Relaxed surfaces of Y2ZnS4 (Fd-3m)

Miller indices refer to the conventional cell with roughly a = 11.0 Å. A slab's termination, or an adsorbate's site, needn't be the most stable one. Unless it was free, the lattice is the bulk crystal's, which may come from another functional.

A (100) slab (32 S, 16 Y and 8 Zn atoms), relaxed in r2SCAN with the first 26 atoms held:
56
Lattice="7.7604 0 0 0 15.5207 0 0 0 26.2748" pbc="T T F"
S 0 0.017 11.778
S 3.88 0.017 11.753
Y 1.94 1.94 11.766
Y 5.82 1.94 11.766
S 0 3.863 11.778
S 3.88 3.863 11.753
S 0 7.778 11.778
S 3.88 7.778 11.753
Y 1.94 9.7 11.766
Y 5.82 9.7 11.766
S 0 11.623 11.778
S 3.88 11.623 11.753
Zn 3.88 5.82 13.137
Zn 3.88 13.581 13.137
Y 0 0 14.509
S 1.923 1.94 14.497
S 5.838 1.94 14.497
Y 0 3.88 14.509
S 1.923 5.82 14.522
S 5.838 5.82 14.522
Y 0 7.76 14.509
S 1.923 9.7 14.497
S 5.838 9.7 14.497
Y 0 11.641 14.509
S 1.923 13.581 14.522
S 5.838 13.581 14.522
S 1.949 5.787 8.856
S 5.811 5.787 8.856
S 2.157 9.7 8.938
S 5.603 9.7 8.938
S 1.949 13.614 8.856
S 5.811 13.614 8.856
Y 3.88 0.048 9.114
S 2.056 1.94 9.084
S 5.704 1.94 9.084
Y 3.88 3.832 9.114
Zn 0 9.7 9.062
Y 3.88 7.463 9.155
Y 3.88 11.938 9.155
Zn 0 5.522 10.1
Zn 0 13.879 10.1
Zn 3.88 1.94 15.979
Zn 3.88 9.7 16.116
Y 2.08 5.724 17.138
Y 5.68 5.724 17.138
Y 2.08 13.677 17.138
Y 5.68 13.677 17.138
S 0 4.13 17.197
S 0 15.271 17.197
S 0 7.579 17.342
S 0 11.822 17.342
S 3.88 0.032 17.384
S 3.88 3.848 17.384
S 3.88 7.726 17.361
Zn 0 9.7 17.361
S 3.88 11.674 17.361

A (111) slab (32 S, 16 Y and 8 Zn atoms), relaxed in r2SCAN:
56
Lattice="7.7604 0 0 0 13.4413 0 0 0 27.9726" pbc="T T F"
Y 1.94 1.058 7.944
S 5.82 5.608 9.083
S 3.966 8.976 9.108
S 7.675 8.976 9.108
S 0.032 2.164 9.173
S 3.848 2.164 9.173
S 1.94 12.364 9.216
Zn 5.82 3.447 9.329
S 1.94 5.51 9.344
Zn 1.94 9.741 9.389
S 5.82 12.403 9.43
Y 3.892 6.744 10.629
Y 7.748 6.744 10.629
Y 5.82 10.062 10.708
Y 1.94 3.43 10.918
Y 3.92 13.37 10.959
Y 7.72 13.37 10.959
S 5.82 7.823 12.296
S 1.94 7.868 12.303
S 1.94 1.128 12.395
S 3.895 4.511 12.374
S 7.746 4.511 12.374
S 3.884 11.157 12.44
S 7.757 11.157 12.44
S 5.82 1.119 12.456
Zn 5.82 3.398 13.229
Zn 1.94 10.032 13.332
Y 1.94 5.73 13.91
Y 5.82 12.192 14.063
Zn 5.82 7.89 14.641
Zn 1.94 1.082 14.743
S 1.94 3.361 15.517
S 0.004 6.765 15.533
S 3.876 6.765 15.533
S 5.82 3.353 15.578
S 0.015 13.411 15.599
S 3.866 13.411 15.599
S 1.94 10.099 15.677
S 5.82 10.054 15.669
Y 0.04 4.552 17.014
Y 3.84 4.552 17.014
Y 5.82 1.05 17.055
Y 1.94 7.86 17.265
Y 0.012 11.178 17.343
Y 3.868 11.178 17.343
S 1.94 5.518 18.543
Zn 1.94 1.033 18.644
Zn 5.82 8.181 18.584
S 5.82 12.412 18.628
S 3.913 2.316 18.8
S 7.728 2.316 18.8
S 5.82 5.558 18.756
S 0.086 8.946 18.865
S 3.795 8.946 18.865
S 1.94 12.314 18.89
Y 5.82 3.423 20.028

A (100) slab (16 S, 8 Y and 4 Zn atoms), relaxed in r2SCAN with the first 14 atoms held:
28
Lattice="7.7604 0 0 0 7.7604 0 0 0 24.9152" pbc="T T F"
Zn 1.94 0 10.394
S 3.898 0 11.778
S 7.743 0 11.778
Y 5.82 1.94 11.766
S 3.898 3.88 11.753
S 7.743 3.88 11.753
Y 5.82 5.82 11.766
Zn 1.94 3.88 13.137
Y 0 0 14.509
Y 3.88 0 14.509
S 1.94 1.923 14.522
S 5.82 1.923 14.497
S 1.94 5.838 14.522
S 5.82 5.838 14.497
S 1.94 1.929 8.924
S 5.82 2.142 8.871
S 5.82 5.619 8.871
S 1.94 5.832 8.924
Zn 5.82 0 9.179
Y 0.193 3.88 9.185
Y 3.687 3.88 9.185
Zn 5.82 3.88 16.259
S 0.138 0 17.123
S 3.742 0 17.123
Y 1.94 1.975 17.179
Y 1.94 5.786 17.179
S 0.058 3.88 17.357
S 3.822 3.88 17.357

A (310) slab (48 S, 24 Y and 12 Zn atoms), relaxed in r2SCAN with the first 28 atoms held:
84
Lattice="10.9748 0 0 0 17.3527 0 0 0 24.8673" pbc="T T F"
Zn 9.603 0 11.136
S 5.5 4.33 11.121
Y 8.231 4.338 11.136
Zn 6.859 8.676 11.136
Y 8.231 13.015 11.136
S 10.963 13.007 11.121
S 10.963 4.346 11.152
S 5.5 13.022 11.152
Y 0 6.941 12.004
S 8.243 6.926 12.011
S 2.731 6.957 11.996
S 2.756 15.633 11.996
Y 5.487 15.617 12.004
S 8.219 15.602 12.011
S 0.012 0.875 12.887
Y 2.744 0.868 12.871
S 5.475 0.86 12.856
Zn 4.116 5.206 12.871
S 0.012 9.536 12.856
Y 2.744 9.544 12.871
S 5.475 9.552 12.887
Zn 1.372 13.882 12.871
Y 0 3.471 13.739
S 2.731 3.455 13.747
S 8.243 3.486 13.731
S 2.756 12.131 13.747
Y 5.487 12.147 13.739
S 8.219 12.162 13.731
S 0.158 3.583 7.543
S 5.33 12.259 7.543
S 5.994 2.712 7.675
S 10.468 11.388 7.675
Y 8.611 2.701 7.895
Y 7.851 11.377 7.895
S 3.018 5.332 8.311
S 2.47 14.009 8.311
S 8.296 5.226 8.56
S 8.167 13.902 8.56
Y 5.598 5.229 8.655
Y 10.864 13.905 8.655
Zn 10.627 5.429 8.877
Zn 5.836 14.105 8.877
Zn 1.875 3.443 9.034
Zn 3.613 12.12 9.034
S 5.632 7.872 9.229
S 10.83 16.549 9.229
S 0.225 7.673 9.337
S 5.262 16.349 9.337
Y 2.991 7.691 9.491
Y 2.496 16.367 9.491
S 2.811 1.67 10.141
S 2.677 10.347 10.141
Y 5.541 1.671 10.168
Y 10.921 10.347 10.168
S 8.276 1.732 10.258
S 8.187 10.408 10.258
S 5.486 6.126 14.402
S 0.001 14.802 14.402
Zn 6.765 1.864 14.612
S 0.02 6.066 14.593
Zn 9.698 10.541 14.612
S 5.467 14.742 14.593
Y 8.246 6.234 14.783
Y 8.216 14.91 14.783
S 8.096 0.129 15.123
S 8.367 8.805 15.123
Y 10.654 0.009 15.535
S 2.913 8.632 15.503
Y 5.809 8.686 15.535
S 2.574 17.309 15.503
Zn 1.885 6.607 15.821
Zn 3.602 15.283 15.821
S 0.108 2.52 16.252
Y 2.723 2.588 16.27
S 5.379 11.196 16.252
Y 2.764 11.264 16.27
S 5.42 2.5 16.409
S 0.067 11.176 16.409
Y 5.269 5.051 16.778
Y 0.218 13.727 16.778
S 2.707 5.133 17.313
S 7.083 6.735 17.25
S 2.78 13.81 17.313
S 9.379 15.412 17.25

A (210) slab (40 S, 20 Y and 10 Zn atoms), relaxed in r2SCAN with the first 22 atoms held:
70
Lattice="10.9748 0 0 -5.4874 12.2702 0 0 0 27.5922" pbc="T T F"
Zn 4.116 4.295 11.95
S 0.012 8.584 12.547
S 2.731 2.438 12.569
Y 0 2.454 12.564
S 8.243 2.471 12.558
Y 2.744 8.589 12.564
S 5.475 8.595 12.58
Zn 6.859 0.614 13.177
S -0.012 4.903 13.774
S 5.5 4.914 13.807
Y 8.231 4.908 13.791
S 2.756 11.027 13.796
Y 5.487 11.043 13.791
S -2.756 11.06 13.785
Zn -1.372 9.203 14.404
S 0.012 1.222 15.001
Y 2.744 1.227 15.018
S 5.475 1.233 15.034
S -2.756 7.346 15.023
S 2.756 7.379 15.012
Y 5.487 7.362 15.018
Zn 1.372 5.522 15.631
S 7.15 3.43 7.4
S 2.881 5.002 7.56
Y 5.435 5.18 8.056
S 2.994 1.268 8.753
Zn 2.052 3.312 8.846
S 5.473 7.621 8.834
Y 5.647 1.554 8.902
S 8.251 0.972 9.002
Y 2.769 7.303 8.989
S 0.145 7.439 8.951
Y 8.345 3.505 9.899
S 0.076 3.669 10.067
S 2.618 9.744 10.104
S -2.746 9.853 10.081
Y -0.152 9.716 10.226
S 5.557 3.769 10.287
Zn 3.661 11.739 10.31
Zn 6.886 8.043 10.67
S 5.52 0.029 11.189
S 8.238 5.999 11.218
Y -2.697 12.264 11.18
Y -0.043 6.129 11.286
S 2.724 6.124 11.346
S 0.075 0.006 11.401
Y 2.661 9.803 16.153
S 5.402 9.77 16.208
S 2.652 3.646 16.28
S -0.066 9.876 16.3
Y 5.452 3.708 16.378
S 8.226 3.761 16.354
Zn 9.653 1.878 16.905
S 8.141 0.075 17.08
Y -2.433 6.273 17.41
S 5.755 6.258 17.533
S -2.757 12.184 17.498
Y 5.492 0.092 17.637
S 0.215 6.154 17.592
Zn 5.118 8.38 18.327
Y 2.194 2.288 18.49
Zn -3.537 10.302 18.546
S 2.869 8.801 18.628
S 4.863 2.478 18.701
Y 0.208 8.681 18.652
S -0.341 1.612 18.995
S -2.36 8.383 19.022
Y 3.443 11.434 19.382
S 5.686 9.997 19.9
S 0.775 11.11 19.854

A (100) slab (32 S, 16 Y and 8 Zn atoms), relaxed in r2SCAN:
56
Lattice="7.7604 0 0 0 15.5207 0 0 0 26.2994" pbc="T T F"
S 0 11.67 7.578
S 0 15.491 7.578
S 3.88 11.784 7.732
S 3.88 15.377 7.732
Y 1.91 13.581 7.822
Y 5.85 13.581 7.822
Zn 0 1.237 9.41
Zn 0 10.404 9.41
Y 3.88 0.019 10.345
S 1.975 5.82 10.292
S 5.786 5.82 10.292
Y 3.88 11.621 10.345
S 1.974 1.988 10.407
S 5.786 1.988 10.407
S 1.974 9.652 10.407
S 5.786 9.652 10.407
Y 3.88 4.005 10.532
Y 3.88 7.635 10.532
S 1.94 13.581 10.487
S 5.821 13.581 10.487
Zn 0 5.82 11.583
Zn 0 13.581 11.864
S 3.88 0.034 13.131
Y 1.94 1.932 13.15
Y 5.82 1.932 13.15
S 0 3.868 13.136
S 0 7.772 13.136
Y 1.94 9.708 13.15
Y 5.82 9.708 13.15
S 3.88 11.606 13.131
S 0 0.034 13.169
S 3.88 3.868 13.163
S 3.88 7.772 13.163
S 0 11.606 13.169
Zn 3.88 13.581 14.435
Zn 3.88 5.82 14.717
Y 0 4.005 15.767
Y 0 7.635 15.767
S 1.94 13.581 15.812
S 5.82 13.581 15.812
S 1.906 1.988 15.893
S 5.854 1.988 15.893
S 1.906 9.652 15.893
S 5.854 9.652 15.893
Y 0 0.019 15.954
S 1.905 5.82 16.007
S 5.855 5.82 16.007
Y 0 11.621 15.954
Zn 3.88 1.237 16.889
Zn 3.88 10.404 16.889
Y 1.97 13.581 18.477
Y 5.79 13.581 18.477
S 0 11.784 18.567
S 0 15.377 18.567
S 3.88 11.67 18.721
S 3.88 15.491 18.721
